Relaxed structures from a DFT study of an O vacancy in amorphous In-Ga-Zn oxide (In:Ga:Zn = 5:1:3)

They can include metastable forms and reference structures, such as a clean host or a free molecule. Learned potentials proposed many of the starting structures, and made any amorphous part.

A periodic cell (Ga8In40O95Zn24, charge +2), relaxed in HSE06:
167
Lattice="12.8931 0 0 0 12.8931 0 0 0 12.8931" pbc="T T T"
In 1.068 10.572 0.009
In 9.553 8.507 0.062
O 4.04 3.925 0.206
In 5.817 10.217 0.174
Zn 10.75 12.732 0.151
O 11.575 1.614 0.428
O 1.56 2.633 0.43
In 6.339 6.744 0.399
O 4.696 11.903 0.518
Zn 0.313 4.171 0.694
O 8.897 12.573 0.655
O 4.216 6.852 0.762
O 1.948 12.292 0.879
O 6.096 1.82 1.057
Zn 2.998 5.287 1.085
O 1.205 5.825 1.118
O 8.15 7.31 1.192
O 0.213 9.235 1.186
O 6.973 4.757 1.298
Zn 8.008 1.365 1.353
In 3.395 2.228 1.361
O 9.407 2.771 1.405
In 9.114 4.912 1.454
O 7.241 10.234 1.649
Zn 0.895 7.572 1.744
O 4.591 9.571 1.833
O 9.935 9.397 2
O 10.484 6.354 2.054
In 8.882 11.301 2.305
In 3.672 11.78 2.29
Ga 4.207 7.833 2.411
In 11.153 1.921 2.509
O 12.249 3.826 2.461
Zn 11.805 9.466 2.53
O 3.883 0.908 2.837
O 2.701 3.722 2.783
O 2.462 7.777 2.917
Zn 5.693 1.505 3.118
O 5.413 6.549 3.108
In 9.083 7.629 3.132
O 7.471 0.84 3.212
O 10.069 0.002 3.282
O 0.145 1.251 3.299
In 6.631 4.917 3.358
In 11.94 5.739 3.38
O 12.497 7.75 3.447
In 6.216 9.809 3.418
O 8.641 5.231 3.575
In 0.934 3.183 3.729
O 2.347 11.186 3.811
O 5.51 3.311 3.987
O 5.285 11.602 3.988
O 12.017 10.658 4.104
Zn 3.779 4.236 4.223
Zn 2.728 9.341 4.2
O 7.337 8.191 4.303
O 4.591 8.689 4.265
O 8.348 10.797 4.284
In 0.55 12.354 4.294
Ga 8.796 1.255 4.379
O 10.356 2.348 4.502
O 0.882 5.276 4.5
Zn 2.063 6.774 4.556
Ga 5.401 7.144 4.992
O 10.079 8.158 4.996
In 10.294 11.657 5.067
In 9.361 4.143 5.226
O 11.167 5.125 5.246
O 3.77 6.017 5.233
In 12.264 8.675 5.316
Zn 6.785 12.127 5.337
In 3.712 12.07 5.408
O 7.857 2.737 5.472
O 6.484 5.507 5.518
O 1.537 8.452 5.471
O 1.986 0.278 5.639
O 8.57 0.105 5.846
O 11.935 12.754 5.843
O 0.637 2.969 5.872
In 8.352 9.253 5.874
O 3.677 3.435 6.076
In 5.919 3.485 6.139
O 5.24 0.244 6.285
In 11.854 1.861 6.323
Zn 10.17 6.737 6.369
Zn 2.354 1.997 6.469
In 0.123 5.108 6.487
O 3.738 10.295 6.543
O 5.727 7.891 6.713
O 6.855 10.612 6.727
O 9.739 10.61 6.836
Ga 3.544 5.144 6.881
O 12.057 7.067 6.878
O 12.651 10.014 6.886
O 9.026 5.261 7.037
Zn 8.265 1.63 7.124
In 1.843 9.573 7.17
Ga 5.33 9.631 7.236
O 10.179 2.334 7.425
In 7.131 6.384 7.367
O 1.952 5.673 7.533
Zn 12.721 11.987 7.538
O 8.623 7.96 7.558
O 6.319 2.28 7.766
O 5.112 5.052 7.826
Zn 8.401 11.68 7.873
Ga 4.964 0.956 7.952
Zn 11.122 9.99 8.076
O 12.709 1.073 8.249
O 3.183 1.418 8.177
O 12.162 4.49 8.322
O 1.582 11.386 8.327
In 10.014 4.069 8.636
Zn 11.704 6.672 8.724
O 8.536 0.588 8.79
O 2.216 8.51 8.873
O 5.22 9.774 9.096
O 11.315 11.725 9.073
In 1.678 0.453 9.217
In 10.658 0.867 9.209
O 6.76 6.701 9.383
O 10.947 8.606 9.402
O 5.705 0.306 9.492
O 8.081 3.949 9.491
In 2.062 6.467 9.496
In 8.828 8.706 9.525
O 8.107 10.671 9.571
In 7.03 2.083 9.811
Zn 6.123 11.343 9.768
In 5.242 5.188 9.903
O 10.296 5.82 9.896
Zn 5.547 8.144 10.047
In 0.092 3.576 10.08
In 2.11 10.15 10.081
O 10.902 2.758 10.185
O 2.065 4.429 10.208
O 0.13 6.81 10.173
O 3.95 6.8 10.417
O 5.177 3.229 10.577
O 1.177 1.844 10.746
In 8.256 5.697 10.701
O 2.112 12.08 10.829
Ga 12.15 8.276 10.855
Zn 11.567 11.135 10.893
O 0.17 9.818 11.004
O 10.038 0.397 11.21
In 3.086 2.996 11.299
O 8.495 7.734 11.277
In 8.623 11.784 11.396
Ga 11.096 5.691 11.627
O 6.43 5.395 11.705
O 6.595 11.739 11.697
O 7.733 2.204 11.801
O 12.299 4.384 11.898
O 9.996 10.285 11.86
O 5.719 8.452 12.014
O 2.775 9.581 11.993
In 9.904 2.547 12.07
Zn 3.715 7.945 12.117
O 11.248 7.436 12.219
Zn 3.275 12.424 12.224
O 3.913 1.347 12.281
O 9.542 4.787 12.272
O 12.436 12.033 12.453
Zn 5.768 0.464 12.581
In 6.132 3.494 12.648
In 0.624 0.928 12.688

A periodic cell (Ga8In40O95Zn24, charge +2), relaxed in r2SCAN:
167
Lattice="12.8931 0 0 0 12.8931 0 0 0 12.8931" pbc="T T T"
In 9.691 8.483 0.048
Zn 10.684 12.358 0.043
In 5.559 10.206 0.118
In 1.276 10.121 0.22
O 11.498 1.328 0.417
Zn 0.243 3.826 0.587
In 6.32 6.729 0.595
O 8.657 12.553 0.581
O 12.287 11.49 0.741
O 4.806 12.058 0.664
O 4.08 6.765 0.83
O 2.085 11.996 0.773
In 0.471 0.433 0.951
O 1.432 2.273 0.959
O 5.929 1.95 1.071
O 8.382 7.121 1.141
In 3.554 2.213 1.193
Zn 2.883 5.218 1.176
Zn 7.87 1.377 1.284
O 9.325 2.746 1.253
O 7.048 4.706 1.256
In 9.24 4.962 1.392
O 0.933 5.46 1.46
Zn 0.959 7.337 1.477
O 7.135 10.011 1.513
O 4.326 9.605 1.79
O 0.452 9.19 1.928
O 9.972 9.434 1.989
O 10.783 6.339 2.126
Zn 11.73 10.282 2.233
In 8.689 11.241 2.216
In 10.933 1.751 2.421
O 12.224 3.496 2.439
In 3.698 11.748 2.354
Ga 4.134 7.841 2.457
O 2.839 3.766 2.683
O 3.693 0.953 2.862
O 5.663 6.656 2.854
O 2.368 7.621 2.89
O 7.297 0.838 3.134
O 0.128 0.858 3.051
In 9.205 7.54 3.105
O 10.022 12.713 3.083
Zn 5.511 1.53 3.198
In 1.115 2.755 3.335
In 6.719 4.894 3.319
In 12.232 5.443 3.253
In 6.178 9.756 3.355
O 8.751 5.24 3.512
Zn 1.706 9.391 3.49
O 2.249 11.193 3.822
O 5.197 11.552 3.936
O 5.48 3.373 3.957
O 12.022 10.761 4.133
O 10.105 2.327 4.216
Zn 3.741 4.342 4.197
O 4.626 8.615 4.196
O 7.974 10.836 4.189
Ga 8.499 1.441 4.325
O 7.431 8.137 4.309
O 0.97 5.525 4.545
In 0.56 12.348 4.537
Zn 2.207 6.98 4.732
Ga 5.605 7.218 4.912
O 10.223 8.06 4.864
In 10.298 12.009 5.031
In 9.501 4.121 5.226
O 11.288 5.136 5.187
O 3.903 6.102 5.167
Zn 6.764 12.14 5.221
O 1.219 8.615 5.28
O 7.798 2.869 5.397
O 6.558 5.587 5.44
In 3.717 11.921 5.406
O 0.853 2.805 5.478
In 11.974 9.016 5.454
O 8.524 0.199 5.736
In 8.302 9.367 5.808
O 2.039 0.168 5.851
O 11.938 0.106 5.963
O 5.248 0.363 6.012
O 3.727 3.545 6.063
In 5.93 3.602 6.1
Zn 2.488 2.021 6.335
Zn 10.184 6.772 6.349
O 10.007 10.441 6.331
In 0.141 5.352 6.459
In 12.135 2.156 6.633
O 5.825 7.969 6.686
O 3.732 10.295 6.702
Ga 3.626 5.264 6.837
O 6.822 10.721 6.819
Zn 8.385 1.712 7.037
O 10.147 2.655 7.05
O 9.052 5.326 6.994
O 11.997 7.2 6.988
O 12.681 10.21 6.983
In 1.79 9.583 7.115
In 7.195 6.438 7.341
Ga 5.344 9.629 7.334
O 2.032 5.917 7.378
O 8.684 8.034 7.435
Ga 5.097 1.016 7.714
O 6.415 2.364 7.695
Zn 12.761 12.109 7.663
O 5.209 5.171 7.793
O 12.351 4.05 7.996
Zn 10.89 10.24 7.972
O 3.37 1.532 8.071
Zn 7.591 11.956 8.244
O 12.792 1.168 8.417
O 1.539 11.418 8.507
In 10.103 4.137 8.568
O 8.629 0.789 8.75
Zn 11.636 7.264 8.871
O 2.165 8.538 8.852
O 6.023 0.116 9.021
O 11.383 11.73 9.145
In 2.014 0.437 9.188
O 5.171 9.742 9.185
In 10.691 0.772 9.346
In 2.133 6.456 9.422
O 6.901 6.861 9.388
In 8.707 8.708 9.436
O 10.824 8.949 9.389
O 8.166 4.065 9.492
O 8.306 10.727 9.542
In 7.141 2.196 9.723
O 10.453 5.866 9.793
In 0.226 3.328 9.906
O 2.156 4.391 9.926
In 5.357 5.296 9.888
Zn 5.254 11.525 9.977
O 10.899 2.736 10.12
O 0.176 6.763 10.101
In 2.361 10.181 10.074
Zn 5.582 8.179 10.204
O 3.364 12.06 10.324
O 3.988 6.832 10.393
O 5.308 3.273 10.452
Zn 11.397 10.449 10.649
O 1.489 1.799 10.659
In 8.376 5.76 10.762
In 3.242 2.969 11.019
O 0.315 9.841 11.168
O 9.957 0.347 11.268
O 8.646 7.787 11.267
In 8.454 11.743 11.391
Ga 11.302 5.636 11.489
Ga 0.108 7.98 11.453
O 6.39 11.743 11.581
O 12.524 4.304 11.737
O 6.49 5.474 11.714
O 7.643 2.141 11.777
O 3.194 9.869 11.979
O 10.024 10.424 12.041
O 3.98 1.329 12.149
In 9.891 2.427 12.052
O 5.715 8.338 12.14
O 9.736 4.774 12.214
Zn 3.55 7.854 12.174
Zn 3.327 12.377 12.208
O 11.444 7.362 12.25
Zn 5.816 0.518 12.567
In 6.119 3.56 12.589
O 1.545 7.862 12.575
O 3.891 3.96 12.881

A periodic cell (Ga8In40O95Zn24, charge +2), relaxed in HSE06:
167
Lattice="12.8931 0 0 0 12.8931 0 0 0 12.8931" pbc="T T T"
O 3.894 3.935 0
In 9.674 8.478 0.034
In 5.588 10.198 0.137
Zn 10.674 12.367 0.057
In 1.25 10.124 0.225
O 11.494 1.322 0.433
Zn 0.241 3.834 0.599
In 6.315 6.719 0.59
O 4.781 12.023 0.643
O 8.653 12.54 0.591
O 12.279 11.489 0.737
O 4.081 6.757 0.84
O 2.064 11.992 0.777
In 0.457 0.423 0.972
O 5.953 1.936 1.03
O 1.413 2.26 0.951
O 8.378 7.124 1.138
In 3.52 2.196 1.171
O 9.333 2.753 1.231
Zn 2.888 5.2 1.188
Zn 7.883 1.374 1.286
O 7.036 4.709 1.259
In 9.221 4.964 1.392
O 0.937 5.453 1.487
Zn 0.988 7.333 1.49
O 7.143 10.02 1.527
O 4.351 9.595 1.792
O 0.46 9.194 1.929
O 9.972 9.424 1.976
O 10.769 6.306 2.145
Zn 11.732 10.28 2.237
In 8.701 11.229 2.222
In 3.704 11.741 2.347
In 10.92 1.753 2.417
O 12.222 3.486 2.458
Ga 4.147 7.843 2.461
O 2.825 3.733 2.703
O 3.722 0.946 2.814
O 5.679 6.667 2.847
O 2.385 7.633 2.901
O 0.137 0.855 3.056
O 7.303 0.864 3.136
In 9.218 7.544 3.098
O 10.052 12.686 3.068
Zn 5.52 1.561 3.162
In 1.099 2.746 3.339
In 6.719 4.917 3.322
In 12.213 5.422 3.274
In 6.189 9.754 3.359
O 8.74 5.229 3.512
Zn 1.7 9.398 3.498
O 2.261 11.2 3.808
O 5.19 11.538 3.927
O 5.504 3.389 3.963
O 12.05 10.765 4.137
O 10.072 2.341 4.184
Zn 3.751 4.321 4.202
O 4.653 8.612 4.193
O 7.965 10.837 4.178
Ga 8.476 1.466 4.341
O 7.461 8.143 4.311
In 0.576 12.351 4.534
O 0.933 5.554 4.57
Zn 2.2 6.981 4.732
O 10.264 8.057 4.842
Ga 5.606 7.219 4.924
In 10.319 12.029 5.022
In 9.498 4.125 5.229
O 11.283 5.12 5.201
O 3.898 6.096 5.165
Zn 6.769 12.135 5.219
O 1.224 8.629 5.295
O 7.802 2.88 5.431
O 6.555 5.594 5.45
In 3.729 11.9 5.4
O 0.858 2.775 5.471
In 11.986 9.032 5.453
O 8.542 0.206 5.723
O 2.062 0.15 5.828
In 8.311 9.381 5.799
O 11.951 0.116 5.947
O 5.251 0.333 6.021
O 3.745 3.54 6.067
In 5.937 3.618 6.116
Zn 2.503 2.004 6.323
Zn 10.193 6.775 6.327
O 10.021 10.446 6.295
In 0.129 5.374 6.48
In 12.154 2.156 6.649
O 5.823 7.964 6.687
O 3.736 10.291 6.706
Ga 3.627 5.259 6.832
O 6.835 10.714 6.81
Zn 8.419 1.713 7.038
O 10.173 2.683 7.034
O 9.054 5.344 6.99
O 11.993 7.2 6.997
O 12.689 10.208 6.987
In 1.795 9.593 7.122
In 7.205 6.456 7.339
Ga 5.357 9.628 7.331
O 2.037 5.901 7.393
O 8.668 8.062 7.436
Ga 5.106 1.003 7.711
O 6.404 2.362 7.698
Zn 12.746 12.112 7.669
O 5.2 5.167 7.796
O 12.369 4.052 8.008
Zn 10.888 10.248 7.954
O 3.375 1.502 8.057
Zn 7.585 11.953 8.261
O 12.765 1.152 8.416
O 1.521 11.428 8.522
In 10.113 4.14 8.563
O 8.64 0.814 8.752
Zn 11.634 7.266 8.883
O 2.179 8.558 8.851
O 6.024 0.106 9.02
O 11.357 11.734 9.142
In 2.025 0.435 9.184
O 5.241 9.739 9.175
In 10.692 0.774 9.366
In 2.141 6.47 9.42
O 6.89 6.838 9.38
In 8.709 8.727 9.431
O 10.809 8.953 9.369
O 8.182 4.077 9.472
O 8.32 10.737 9.555
In 7.153 2.224 9.705
O 10.457 5.853 9.795
In 0.236 3.366 9.922
In 5.353 5.302 9.884
O 2.157 4.418 9.967
Zn 5.242 11.518 9.983
O 10.899 2.736 10.126
O 0.197 6.79 10.091
In 2.295 10.186 10.09
Zn 5.572 8.172 10.209
O 3.346 12.039 10.318
O 3.986 6.831 10.392
O 5.304 3.288 10.455
O 1.504 1.827 10.608
Zn 11.374 10.438 10.64
In 8.365 5.76 10.747
In 3.247 2.977 11.019
O 8.644 7.784 11.242
O 0.288 9.827 11.184
O 9.947 0.349 11.276
In 8.454 11.743 11.402
Ga 11.27 5.63 11.5
Ga 0.101 7.964 11.469
O 6.396 11.732 11.59
O 7.664 2.188 11.74
O 12.508 4.316 11.744
O 6.49 5.471 11.712
In 9.875 2.433 12.04
O 3.135 9.869 11.976
O 10.002 10.412 12.038
O 3.949 1.317 12.143
O 9.709 4.785 12.215
O 11.425 7.356 12.242
Zn 3.541 7.863 12.192
O 5.704 8.339 12.155
Zn 3.305 12.352 12.205
Zn 5.778 0.498 12.565
In 6.127 3.559 12.582
O 1.532 7.851 12.584

A periodic cell (Ga8In40O95Zn24, charge +2), relaxed in r2SCAN:
167
Lattice="12.8931 0 0 0 12.8931 0 0 0 12.8931" pbc="T T T"
In 1.294 10.216 0.113
In 5.53 10.215 0.112
In 6.513 6.845 0.332
O 11.442 1.378 0.414
Zn 0.211 3.901 0.633
O 8.677 12.554 0.562
O 4.217 6.681 0.717
O 12.28 11.566 0.691
O 4.767 12.015 0.735
O 1.41 2.331 0.752
O 2.084 12.077 0.781
In 0.451 0.522 0.927
O 5.922 1.987 1.075
Zn 2.819 5.206 1.079
In 3.458 2.245 1.208
O 8.42 7.22 1.207
Zn 7.855 1.338 1.278
O 9.257 2.739 1.264
O 6.92 4.883 1.288
In 9.113 4.899 1.38
O 7.202 10.069 1.417
O 0.956 5.566 1.453
Zn 0.843 7.466 1.591
O 10.803 5.993 1.793
O 0.647 9.401 1.887
O 10.099 9.458 1.903
O 4.507 9.476 2.013
Ga 4.108 7.691 2.247
Zn 11.843 10.32 2.212
In 8.799 11.234 2.176
In 10.927 1.8 2.428
In 3.652 11.901 2.421
O 12.256 3.516 2.463
O 2.778 3.771 2.676
O 3.732 1.055 2.908
O 2.445 7.659 2.938
In 9.897 7.513 2.968
O 0.172 0.94 3.054
O 7.238 0.867 3.129
Zn 5.539 1.75 3.144
O 9.992 12.773 3.114
In 12.263 5.516 3.226
O 5.361 6.801 3.253
In 6.24 9.867 3.25
In 6.708 5.166 3.365
O 12.096 7.636 3.446
In 1.062 2.896 3.519
O 8.754 5.385 3.536
Zn 1.766 9.432 3.509
O 2.224 11.259 3.84
O 5.472 3.576 3.906
O 5.132 11.486 4.009
O 11.904 10.763 4.141
O 10.07 2.374 4.203
Zn 3.692 4.436 4.165
O 8.077 10.833 4.152
Ga 8.47 1.473 4.295
O 1.053 5.252 4.546
In 0.45 12.362 4.518
Zn 2.037 6.881 4.693
O 6.672 8.497 4.695
O 9.864 8.241 4.977
O 11.252 5.174 5.141
In 10.158 11.936 5.053
In 9.462 4.162 5.212
Ga 5.415 7.184 5.179
In 12.058 8.771 5.201
Zn 6.667 12.164 5.243
O 7.75 2.922 5.339
O 3.779 6.172 5.287
O 1.342 8.601 5.278
O 6.52 5.646 5.527
In 3.616 11.95 5.481
O 0.75 2.802 5.623
O 8.391 0.237 5.699
In 8.199 9.395 5.829
O 1.916 0.181 5.87
O 11.823 0.048 5.954
O 3.667 3.538 5.995
O 5.149 0.344 6.089
In 5.883 3.616 6.069
Zn 2.425 2.023 6.375
In 0.072 5.218 6.439
Zn 10.104 6.827 6.358
O 3.637 10.205 6.595
In 12.025 2.064 6.675
O 9.522 10.817 6.735
O 12.52 10.087 6.823
O 6.685 10.725 6.83
Ga 3.517 5.194 6.885
O 11.959 7.136 6.943
Zn 8.295 1.729 7.031
O 10.063 2.663 7.011
O 9.028 5.354 7.012
O 5.459 7.857 6.969
In 1.674 9.534 7.126
O 1.911 5.802 7.423
In 7.145 6.428 7.406
Ga 5.23 9.651 7.359
O 8.537 8.063 7.481
O 6.395 2.376 7.647
Zn 12.676 12.001 7.619
Ga 5.048 1.056 7.773
O 5.111 5.079 7.807
Zn 10.868 10.1 7.876
O 12.281 3.992 8.038
Zn 8.079 11.759 7.974
O 3.29 1.54 8.083
O 12.722 1.044 8.407
O 1.497 11.33 8.441
In 10.081 4.102 8.558
O 8.639 0.678 8.678
Zn 11.615 7.204 8.846
O 2.118 8.493 8.846
In 1.923 0.382 9.144
O 11.318 11.637 9.101
O 5.908 0.352 9.215
O 4.91 9.823 9.225
In 10.678 0.709 9.339
O 8.121 3.993 9.421
In 2.068 6.421 9.427
O 6.802 6.828 9.415
O 10.763 8.882 9.355
In 8.659 8.705 9.49
O 8.037 10.663 9.592
In 7.072 2.133 9.733
O 10.414 5.84 9.798
In 5.265 5.256 9.886
Zn 5.361 11.599 9.943
In 0.168 3.345 9.974
O 2.106 4.383 10.002
In 2.586 10.137 9.982
O 10.873 2.694 10.113
O 0.135 6.755 10.107
Zn 5.484 8.189 10.101
O 3.328 12.077 10.303
O 3.937 6.835 10.382
O 5.243 3.258 10.472
O 1.432 1.764 10.611
Zn 11.409 10.393 10.6
In 8.35 5.681 10.668
In 3.186 2.903 11.024
O 0.318 9.816 11.142
O 9.914 0.338 11.246
O 8.541 7.709 11.291
In 8.407 11.751 11.371
Ga 11.209 5.65 11.549
Ga 0.119 7.966 11.468
O 6.347 11.777 11.641
O 6.487 5.424 11.658
O 7.62 2.173 11.783
O 12.436 4.324 11.781
O 9.979 10.406 11.948
In 9.846 2.437 12.038
O 5.701 8.4 12.047
O 3.245 9.864 12.004
Zn 3.495 7.811 12.133
O 3.958 1.319 12.202
O 9.625 4.741 12.17
O 11.406 7.401 12.221
Zn 3.307 12.388 12.188
Zn 5.768 0.522 12.621
In 6.061 3.583 12.608
O 1.543 7.85 12.613
O 3.855 3.958 12.865
In 9.656 8.514 12.876
Zn 10.683 12.396 12.887

A periodic cell (Ga8In40O95Zn24, charge +2), relaxed in HSE06:
167
Lattice="12.8931 0 0 0 12.8931 0 0 0 12.8931" pbc="T T T"
Zn 10.668 12.425 0.022
In 1.275 10.222 0.099
In 5.56 10.202 0.135
In 6.507 6.828 0.317
O 11.435 1.393 0.431
Zn 0.196 3.906 0.645
O 8.678 12.544 0.576
O 1.383 2.325 0.711
O 4.218 6.679 0.727
O 12.265 11.584 0.696
O 4.734 11.972 0.716
O 2.058 12.078 0.77
In 0.435 0.525 0.944
O 5.959 1.975 1.037
Zn 2.819 5.199 1.09
In 3.404 2.243 1.196
O 9.268 2.76 1.246
O 8.41 7.229 1.184
Zn 7.88 1.348 1.276
O 6.912 4.891 1.287
In 9.101 4.911 1.382
O 7.201 10.087 1.446
O 0.954 5.556 1.476
Zn 0.868 7.464 1.583
O 10.781 6 1.828
O 0.648 9.403 1.867
O 10.098 9.458 1.887
O 4.537 9.45 2.015
Zn 11.846 10.333 2.21
In 8.801 11.231 2.189
Ga 4.122 7.681 2.257
In 10.913 1.81 2.427
In 3.644 11.914 2.413
O 12.242 3.527 2.488
O 2.748 3.743 2.703
O 3.759 1.057 2.853
In 9.919 7.551 2.949
O 2.456 7.663 2.939
O 7.251 0.891 3.121
O 0.183 0.959 3.058
Zn 5.552 1.773 3.095
O 10.031 12.736 3.102
In 12.249 5.528 3.241
O 5.359 6.785 3.272
In 6.232 9.878 3.265
In 6.704 5.168 3.366
O 8.735 5.345 3.532
O 12.098 7.641 3.462
Zn 1.756 9.435 3.499
In 1.027 2.921 3.554
O 2.23 11.263 3.819
O 5.491 3.578 3.917
O 5.116 11.493 3.995
O 11.933 10.768 4.147
O 10.038 2.373 4.18
Zn 3.706 4.407 4.17
O 8.06 10.832 4.151
Ga 8.44 1.492 4.316
In 0.462 12.375 4.507
O 1.021 5.263 4.57
Zn 2.037 6.882 4.688
O 6.651 8.509 4.703
O 9.863 8.241 4.96
In 10.179 11.961 5.05
In 9.46 4.154 5.21
O 11.238 5.18 5.153
Ga 5.415 7.174 5.19
In 12.071 8.785 5.2
O 3.773 6.164 5.29
O 1.347 8.611 5.281
Zn 6.674 12.146 5.264
O 7.75 2.928 5.375
O 6.523 5.648 5.545
In 3.624 11.93 5.477
O 0.747 2.789 5.639
O 8.404 0.24 5.695
O 1.942 0.174 5.83
In 8.203 9.393 5.817
O 11.844 0.054 5.946
O 3.68 3.531 5.997
O 5.154 0.295 6.121
In 5.889 3.633 6.091
Zn 10.138 6.791 6.292
Zn 2.44 2.008 6.366
In 0.064 5.226 6.46
O 3.641 10.202 6.602
In 12.041 2.055 6.704
O 9.539 10.815 6.7
O 12.533 10.077 6.829
O 6.699 10.71 6.833
Ga 3.511 5.186 6.882
O 11.964 7.135 6.939
Zn 8.315 1.735 7.038
O 10.089 2.683 6.995
O 9.034 5.365 7.005
O 5.46 7.854 6.97
In 1.679 9.534 7.126
O 1.911 5.781 7.441
In 7.166 6.449 7.401
Ga 5.239 9.645 7.355
O 8.51 8.093 7.488
O 6.387 2.373 7.649
Zn 12.678 11.995 7.634
Ga 5.056 1.046 7.781
O 5.09 5.066 7.812
Zn 10.873 10.104 7.865
Zn 8.119 11.753 7.969
O 3.295 1.513 8.07
O 12.292 3.991 8.052
O 12.71 1.022 8.414
O 1.513 11.336 8.44
In 10.088 4.099 8.554
O 8.663 0.687 8.669
Zn 11.607 7.203 8.848
O 2.135 8.503 8.838
In 1.938 0.378 9.144
O 11.304 11.637 9.101
O 5.913 0.376 9.24
O 4.931 9.824 9.223
O 10.754 8.883 9.339
In 10.682 0.704 9.362
O 8.138 3.993 9.407
In 2.068 6.428 9.428
O 6.785 6.798 9.403
In 8.668 8.727 9.482
O 8.055 10.679 9.598
In 7.073 2.15 9.728
O 10.413 5.825 9.793
In 5.259 5.258 9.878
In 0.176 3.37 9.991
O 2.103 4.404 10.042
In 2.629 10.137 9.959
Zn 5.385 11.607 9.955
O 10.879 2.688 10.116
O 0.146 6.779 10.093
Zn 5.479 8.176 10.107
O 3.336 12.072 10.297
O 3.933 6.83 10.383
O 5.233 3.272 10.482
O 1.449 1.786 10.567
Zn 11.39 10.385 10.598
In 8.342 5.676 10.652
In 3.187 2.912 11.033
O 0.276 9.802 11.173
O 9.907 0.34 11.256
O 8.543 7.703 11.253
In 8.414 11.749 11.384
Ga 11.186 5.645 11.544
Ga 0.107 7.958 11.475
O 6.488 5.418 11.651
O 6.362 11.764 11.662
O 7.644 2.217 11.752
O 12.42 4.333 11.782
O 9.949 10.383 11.941
In 9.836 2.454 12.027
O 3.201 9.854 11.981
Zn 3.481 7.809 12.141
O 5.703 8.4 12.062
O 3.932 1.316 12.21
O 9.608 4.756 12.172
O 11.389 7.388 12.213
Zn 3.287 12.377 12.183
Zn 5.731 0.5 12.636
In 6.067 3.581 12.601
O 1.531 7.826 12.608
O 3.857 3.94 12.887
In 9.642 8.501 12.853
